Relaxed structures: I4/mmm Ca4As2O(001) on Pm-3m SrTiO3(100)

4 cells of Ca4As2O(001) on 5 of SrTiO3(100), with [100] along [012]; the film is strained by −3.7% and −3.7% in the plane and +1.9% along its normal. The learned potential PET-MAD placed the film on the substrate, for up to three pairs of terminations. DFT then relaxed up to 6 Å on each side of the interface, with the rest of the substrate held and the rest of the film rigid, and the same atoms of each slab alone.

The interface (24 As, 48 Ca, 87 O, 25 Sr and 25 Ti atoms), relaxed in r2SCAN+rVV10:
209
Lattice="3.902 7.804 0 -7.804 3.902 0 0 0 56" pbc="T T F"
O -1.954 1.948 7.576
O -5.856 5.85 7.576
O -1.954 5.85 7.576
O 1.948 5.85 7.576
O -1.954 9.752 7.576
Sr -7.8 3.904 7.785
Sr -3.898 3.904 7.785
Sr 0.004 3.904 7.785
Sr -3.898 7.806 7.785
Sr 0.004 7.806 7.785
O -0.001 1.949 9.522
Ti -1.95 1.952 9.477
O -5.854 3.9 9.521
O -1.952 3.9 9.521
O 1.95 3.9 9.521
Ti -5.852 5.854 9.477
O -3.903 5.851 9.522
Ti -1.95 5.854 9.477
O -0.001 5.851 9.522
Ti 1.952 5.854 9.477
O -1.952 7.802 9.521
O 1.95 7.802 9.521
O -3.903 9.753 9.522
Ti -1.95 9.756 9.477
O -0.001 9.753 9.522
O -1.952 1.949 11.488
Sr -7.802 3.903 11.53
Sr -3.9 3.903 11.53
Sr 0.002 3.903 11.53
O -5.854 5.851 11.488
O -1.952 5.851 11.488
O 1.95 5.851 11.488
Sr -3.9 7.805 11.53
Sr 0.002 7.805 11.53
O -1.952 9.753 11.488
O -3.902 1.951 13.423
Ti -1.951 1.951 13.423
O 0 1.951 13.423
O -5.853 3.902 13.423
O -1.951 3.902 13.423
O 1.951 3.902 13.423
Ti -5.853 5.853 13.423
O -3.902 5.853 13.423
Ti -1.951 5.853 13.423
O 0 5.853 13.423
Ti 1.951 5.853 13.423
O -1.951 7.804 13.423
O 1.951 7.804 13.423
O -3.902 9.755 13.423
Ti -1.951 9.755 13.423
Sr 0 0 15.374
O -1.951 1.951 15.374
Sr -3.902 3.902 15.374
Sr 0 3.902 15.374
O -5.853 5.853 15.374
O -1.951 5.853 15.374
O 1.951 5.853 15.374
Sr -3.902 7.804 15.374
Sr 0 7.804 15.374
O -1.951 9.755 15.374
O -3.902 1.951 17.325
Ti -1.951 1.951 17.325
O 0 1.951 17.325
O -5.853 3.902 17.325
O -1.951 3.902 17.325
O 1.951 3.902 17.325
Ti -5.853 5.853 17.325
O -3.902 5.853 17.325
Ti -1.951 5.853 17.325
O 0 5.853 17.325
Ti 1.951 5.853 17.325
O -1.951 7.804 17.325
O 1.951 7.804 17.325
O -3.902 9.755 17.325
Ti -1.951 9.755 17.325
Sr 0 0 19.276
O -1.951 1.951 19.276
Sr -3.902 3.902 19.276
Sr 0 3.902 19.276
O -5.853 5.853 19.276
O -1.951 5.853 19.276
O 1.951 5.853 19.276
Sr -3.902 7.804 19.276
Sr 0 7.804 19.276
O -1.951 9.755 19.276
Ti -1.965 1.925 21.184
O 0.013 1.957 21.178
O -5.84 3.894 21.174
O -1.962 3.901 21.246
Ti -1.953 5.845 21.242
O 0.007 5.838 21.247
Ti 1.963 5.839 21.181
Ti -5.879 5.853 21.182
O 1.953 7.814 21.184
O -3.907 9.75 21.178
Ti -1.951 9.766 21.179
O -3.898 1.954 21.306
O -3.901 5.87 21.255
O -5.849 7.803 21.306
O -1.931 7.809 21.256
O -1.762 1.924 23.173
Sr -0.109 3.935 23.213
Sr -3.875 4.001 23.189
O -5.9 5.663 23.181
O 1.997 6.023 23.167
Sr -3.78 7.747 23.214
Sr -0.056 7.668 23.238
Sr 3.883 7.792 23.194
O -2.126 9.818 23.174
O -1.941 5.847 23.261
O -3.9 1.971 24.662
O -5.827 7.782 24.666
Ti -2.079 1.844 24.97
Ti 2.028 5.702 24.959
Ti -5.967 5.918 24.986
Ti -1.861 9.826 24.972
O 0.004 2.034 25.248
O 1.88 7.823 25.223
O -3.898 9.686 25.236
O -5.762 3.924 25.261
O -1.942 3.86 25.286
O 0.105 5.84 25.266
O -3.918 5.861 25.287
O -1.924 7.9 25.269
Ti -1.995 5.785 25.38
Ca 0.765 7.09 27.242
Ca -3.215 8.53 27.246
Ca -0.707 3.084 27.307
Ca -4.676 4.582 27.308
As -3.86 1.932 27.991
As -1.929 5.829 28.024
As -5.842 7.723 27.989
As -3.891 11.656 28.139
Ca -2.902 3.833 30.232
Ca 0.044 4.837 30.224
Ca -6.803 5.787 30.166
Ca -3.905 6.778 30.229
Ca -0.961 7.782 30.223
Ca 1.983 8.739 30.164
Ca -4.871 9.719 30.157
Ca -1.948 10.671 30.156
O -0.94 2.896 30.354
O -4.844 4.813 30.354
O 0.979 6.797 30.393
O -2.925 8.719 30.39
As -1.932 5.806 32.323
As -5.834 7.757 32.323
As 0.019 9.708 32.323
As -3.883 11.659 32.323
Ca -0.958 2.879 32.859
Ca -4.86 4.83 32.859
Ca 0.993 6.781 32.859
Ca -2.909 8.732 32.859
Ca -1.933 5.806 35.292
Ca -5.835 7.757 35.292
Ca 0.018 9.708 35.292
Ca -3.884 11.659 35.292
As -0.958 2.879 35.832
As -4.86 4.83 35.832
As 0.993 6.781 35.832
As -2.909 8.732 35.832
Ca -2.909 3.855 37.989
Ca 0.017 4.83 37.989
Ca -6.811 5.806 37.989
O -1.933 5.807 37.987
Ca -3.885 6.782 37.989
O -5.835 7.758 37.987
Ca -0.958 7.757 37.989
Ca 1.968 8.732 37.989
Ca -4.86 9.708 37.989
O 0.018 9.709 37.987
Ca -1.934 10.683 37.989
O -3.884 11.66 37.987
As -0.956 2.879 40.146
As -4.858 4.83 40.146
As 0.995 6.781 40.146
As -2.907 8.732 40.146
Ca -1.933 5.806 40.683
Ca -5.835 7.757 40.683
Ca 0.018 9.708 40.683
Ca -3.884 11.659 40.683
Ca -0.958 2.88 43.116
Ca -4.86 4.831 43.116
Ca 0.993 6.782 43.116
Ca -2.909 8.733 43.116
As -1.933 5.805 43.655
As -5.835 7.756 43.655
As 0.018 9.707 43.655
As -3.884 11.658 43.655
Ca -2.911 3.853 45.824
Ca 0.017 4.83 45.822
Ca -6.813 5.804 45.824
Ca -3.885 6.781 45.822
Ca -0.96 7.755 45.824
Ca 1.968 8.732 45.822
Ca -4.862 9.706 45.824
Ca -1.934 10.682 45.822
O -0.959 2.879 45.891
O -4.861 4.83 45.891
O 0.992 6.781 45.891
O -2.91 8.732 45.891
As -1.934 5.804 47.986
As -5.836 7.755 47.986
As 0.017 9.706 47.986
As -3.885 11.657 47.986
Ca -0.96 2.884 48.415
Ca -4.862 4.835 48.415
Ca 0.991 6.786 48.415
Ca -2.911 8.737 48.415

The strained slab of I4/mmm Ca4As2O(001) alone (24 As, 48 Ca and 12 O atoms), relaxed in r2SCAN+rVV10:
84
Lattice="3.902 7.804 0 -7.804 3.902 0 0 0 34.56" pbc="T T F"
Ca -0.95 2.86 6.851
Ca -4.85 4.814 6.855
Ca 1.002 6.762 6.852
Ca -2.901 8.713 6.854
As -1.921 5.779 7.283
As -5.827 7.733 7.283
As 0.031 9.682 7.282
As -3.875 11.636 7.283
O -0.948 2.856 9.388
Ca -2.899 3.831 9.447
O -4.848 4.807 9.372
Ca 0.026 4.808 9.447
Ca -6.801 5.782 9.444
Ca -3.871 6.757 9.449
O 1.004 6.758 9.386
Ca -0.946 7.735 9.443
O -2.899 8.709 9.365
Ca 1.978 8.709 9.449
Ca -4.851 9.682 9.445
Ca -1.924 10.66 9.446
As -1.922 5.782 11.616
As -5.824 7.733 11.616
As 0.029 9.684 11.616
As -3.873 11.635 11.616
Ca -0.948 2.856 12.152
Ca -4.85 4.807 12.152
Ca 1.003 6.758 12.152
Ca -2.899 8.709 12.152
Ca -1.923 5.783 14.586
Ca -5.825 7.734 14.586
Ca 0.027 9.685 14.586
Ca -3.875 11.636 14.586
As -0.948 2.855 15.125
As -4.85 4.806 15.125
As 1.003 6.757 15.125
As -2.899 8.708 15.125
Ca -2.899 3.832 17.282
Ca 0.027 4.807 17.282
Ca -6.801 5.783 17.282
O -1.923 5.783 17.28
Ca -3.875 6.758 17.282
O -5.826 7.734 17.28
Ca -0.948 7.734 17.282
Ca 1.978 8.709 17.282
Ca -4.85 9.685 17.282
O 0.028 9.685 17.28
Ca -1.924 10.66 17.282
O -3.874 11.636 17.28
As -0.947 2.856 19.439
As -4.848 4.807 19.439
As 1.005 6.758 19.439
As -2.898 8.709 19.439
Ca -1.923 5.782 19.976
Ca -5.825 7.733 19.976
Ca 0.028 9.684 19.976
Ca -3.874 11.635 19.976
Ca -0.948 2.856 22.409
Ca -4.85 4.807 22.409
Ca 1.003 6.758 22.409
Ca -2.899 8.709 22.409
As -1.923 5.782 22.948
As -5.826 7.733 22.948
As 0.028 9.684 22.948
As -3.874 11.635 22.948
Ca -2.901 3.829 25.117
Ca 0.027 4.806 25.115
Ca -6.803 5.78 25.117
Ca -3.876 6.757 25.115
Ca -0.95 7.731 25.117
Ca 1.978 8.708 25.115
Ca -4.852 9.682 25.117
Ca -1.925 10.659 25.115
O -0.949 2.855 25.184
O -4.851 4.806 25.184
O 1.002 6.757 25.184
O -2.9 8.708 25.184
As -1.925 5.781 27.279
As -5.827 7.731 27.279
As 0.026 9.682 27.279
As -3.876 11.633 27.279
Ca -0.95 2.86 27.708
Ca -4.853 4.811 27.708
Ca 1 6.762 27.708
Ca -2.901 8.713 27.708

The interface (24 As, 48 Ca, 87 O, 25 Sr and 25 Ti atoms), relaxed in r2SCAN+rVV10:
209
Lattice="3.902 7.804 0 -7.804 3.902 0 0 0 56" pbc="T T F"
O -3.856 1.98 7.578
O 0.046 1.979 7.578
O -5.815 3.937 7.572
O -1.913 3.937 7.572
O -3.856 5.881 7.578
O 0.046 5.881 7.578
O -5.815 7.839 7.572
O -1.913 7.839 7.572
O 1.989 7.839 7.572
O -3.856 9.783 7.578
Ti -2.012 1.904 7.665
Ti -5.914 5.806 7.665
Ti -2.012 5.806 7.665
Ti 1.89 5.806 7.665
Ti -2.012 9.708 7.665
Sr -3.937 3.886 9.406
Sr -0.035 3.886 9.406
Sr -3.937 7.787 9.406
Sr -0.035 7.787 9.406
Sr 3.867 7.787 9.406
O -1.932 1.957 9.506
O -5.834 5.859 9.506
O -1.932 5.859 9.506
O 1.97 5.859 9.506
O -1.932 9.761 9.506
Ti -1.994 1.948 11.474
O -3.88 1.952 11.456
O 0.022 1.952 11.456
O -5.825 3.902 11.457
O -1.923 3.902 11.457
Ti -5.896 5.85 11.474
Ti -1.994 5.85 11.474
Ti 1.908 5.85 11.474
O -3.88 5.854 11.456
O 0.022 5.854 11.456
O -5.825 7.804 11.457
O -1.923 7.804 11.457
O 1.979 7.804 11.457
O -3.88 9.756 11.456
Ti -1.994 9.752 11.474
Sr 0 0 13.396
O -1.951 1.951 13.396
Sr -3.902 3.902 13.396
Sr 0 3.902 13.396
O -5.853 5.853 13.396
O -1.951 5.853 13.396
O 1.951 5.853 13.396
Sr -3.902 7.804 13.396
Sr 0 7.804 13.396
O -1.951 9.755 13.396
O -3.902 1.951 15.347
Ti -1.951 1.951 15.347
O 0 1.951 15.347
O -5.853 3.902 15.347
O -1.951 3.902 15.347
O 1.951 3.902 15.347
Ti -5.853 5.853 15.347
O -3.902 5.853 15.347
Ti -1.951 5.853 15.347
O 0 5.853 15.347
Ti 1.951 5.853 15.347
O -1.951 7.804 15.347
O 1.951 7.804 15.347
O -3.902 9.755 15.347
Ti -1.951 9.755 15.347
Sr 0 0 17.297
O -1.951 1.951 17.297
Sr -3.902 3.902 17.297
Sr 0 3.902 17.297
O -5.853 5.853 17.297
O -1.951 5.853 17.297
O 1.951 5.853 17.297
Sr -3.902 7.804 17.297
Sr 0 7.804 17.297
O -1.951 9.755 17.297
O -3.902 1.951 19.248
Ti -1.951 1.951 19.248
O 0 1.951 19.248
O -5.853 3.902 19.248
O -1.951 3.902 19.248
O 1.951 3.902 19.248
Ti -5.853 5.853 19.248
O -3.902 5.853 19.248
Ti -1.951 5.853 19.248
O 0 5.853 19.248
Ti 1.951 5.853 19.248
O -1.951 7.804 19.248
O 1.951 7.804 19.248
O -3.902 9.755 19.248
Ti -1.951 9.755 19.248
O -1.947 9.746 21.122
O -1.931 1.944 21.216
Sr -3.905 3.918 21.151
Sr 0.008 3.904 21.162
O -1.954 5.834 21.217
O -5.847 5.874 21.209
O 1.931 5.853 21.209
Sr -3.908 7.795 21.153
Sr 0.011 7.801 21.154
Sr 3.888 7.805 21.15
O -3.893 1.962 23.042
O -5.853 3.912 23.016
O -3.911 9.748 23.028
O -1.934 7.796 23.052
Ti -1.958 9.769 23.085
O -0.049 1.949 23.173
Ti -1.974 2.008 23.202
O -1.939 3.944 23.175
Ti -5.909 5.832 23.215
O 0.051 5.832 23.166
Ti 1.965 5.797 23.22
Ti -1.894 5.87 23.206
O -5.859 7.745 23.167
O -3.893 5.851 23.318
O 1.941 7.799 23.317
Sr -4.081 3.95 24.914
Sr -3.707 7.77 24.897
Sr 0.019 8.007 24.907
O -1.967 9.786 24.901
Sr -3.965 11.532 24.909
Sr 0.011 3.887 24.971
O -2.181 2.193 25.176
O -6.101 5.6 25.165
O 2.192 5.578 25.158
O -1.679 6.075 25.172
Ca -2.616 2.611 27.465
Ca -6.564 5.073 27.541
Ca -1.194 6.484 27.459
Ca -5.104 8.941 27.55
As -3.855 5.752 28.031
As 1.996 7.741 28.029
As -1.877 9.639 27.963
As 0.024 3.839 28.122
Ca -4.819 3.78 30.133
O -6.751 4.82 30.088
Ca -2.887 7.752 30.136
O -4.854 8.732 30.072
Ca 0.021 8.685 30.149
Ca -3.82 10.661 30.127
Ca -0.921 1.847 30.263
O -2.867 2.816 30.303
Ca -1.936 4.786 30.271
Ca 1.002 5.804 30.267
O -0.961 6.735 30.306
Ca -5.777 6.761 30.264
As 0.046 3.82 32.362
As -3.856 5.771 32.362
As 1.997 7.722 32.362
As -1.905 9.673 32.362
Ca -2.882 2.845 32.899
Ca -6.784 4.796 32.899
Ca -0.931 6.747 32.899
Ca -4.833 8.698 32.899
Ca 0.045 3.821 35.332
Ca -3.857 5.772 35.332
Ca 1.996 7.723 35.332
Ca -1.906 9.674 35.332
As -2.882 2.844 35.871
As -6.784 4.795 35.871
As -0.931 6.746 35.871
As -4.833 8.697 35.871
Ca -0.931 1.87 38.029
Ca -4.833 3.821 38.029
O 0.045 3.821 38.026
Ca -1.907 4.796 38.028
O -3.857 5.772 38.026
Ca 1.02 5.772 38.029
Ca -5.809 6.747 38.028
Ca -2.882 7.723 38.029
O 1.996 7.723 38.026
Ca 0.044 8.698 38.028
O -1.906 9.674 38.026
Ca -3.858 10.649 38.028
As -2.88 2.845 40.186
As -6.782 4.796 40.186
As -0.929 6.747 40.186
As -4.831 8.698 40.186
Ca 0.045 3.821 40.722
Ca -3.857 5.772 40.722
Ca 1.996 7.723 40.722
Ca -1.906 9.673 40.722
Ca -2.882 2.845 43.155
Ca -6.784 4.796 43.155
Ca -0.931 6.747 43.155
Ca -4.833 8.698 43.155
As 0.045 3.82 43.695
As -3.857 5.771 43.695
As 1.996 7.722 43.695
As -1.906 9.673 43.695
Ca -0.933 1.867 45.863
O -2.883 2.844 45.931
Ca -4.835 3.818 45.863
O -6.785 4.795 45.931
Ca -1.907 4.795 45.862
Ca 1.018 5.769 45.863
Ca -5.809 6.746 45.862
O -0.932 6.746 45.931
Ca -2.884 7.72 45.863
O -4.834 8.697 45.931
Ca 0.044 8.697 45.862
Ca -3.858 10.648 45.862
As 0.044 3.819 48.025
As -3.858 5.77 48.025
As 1.994 7.721 48.025
As -1.907 9.672 48.025
Ca -2.884 2.85 48.455
Ca -6.786 4.801 48.455
Ca -0.933 6.752 48.455
Ca -4.835 8.703 48.455
